Relaxed surfaces of TiIrO4 (Cmmm)

Miller indices refer to the conventional cell with roughly a = 6.4 Å, b = 6.4 Å, c = 3.1 Å. A slab's termination, or an adsorbate's site, needn't be the most stable one. Unless it was free, the lattice is the bulk crystal's, which may come from another functional.

A (010) slab (4 Ir, 16 O and 4 Ti atoms, net moment 2.3 μB), relaxed in r2SCAN:
24
Lattice="3.0643 0 0 0 6.4244 0 0 0 26.9038" pbc="T T F"
O 0 0 7.301
Ir 1.532 0 8.471
O 1.532 2.013 8.483
O 1.532 4.412 8.483
Ti 0 3.212 8.791
O 0 0 9.792
O 0 3.212 10.593
Ti 0 0 11.742
O 1.532 1.235 11.814
O 1.532 5.19 11.814
Ir 1.532 3.212 11.912
O 0 3.212 13.149
O 0 0 13.754
Ir 1.532 0 14.992
O 1.532 1.977 15.089
O 1.532 4.447 15.089
Ti 0 3.212 15.161
O 0 0 16.311
O 0 3.212 17.112
Ti 0 0 18.113
O 1.532 1.2 18.421
Ir 1.532 3.212 18.433
O 1.532 5.225 18.421
O 0 3.212 19.603
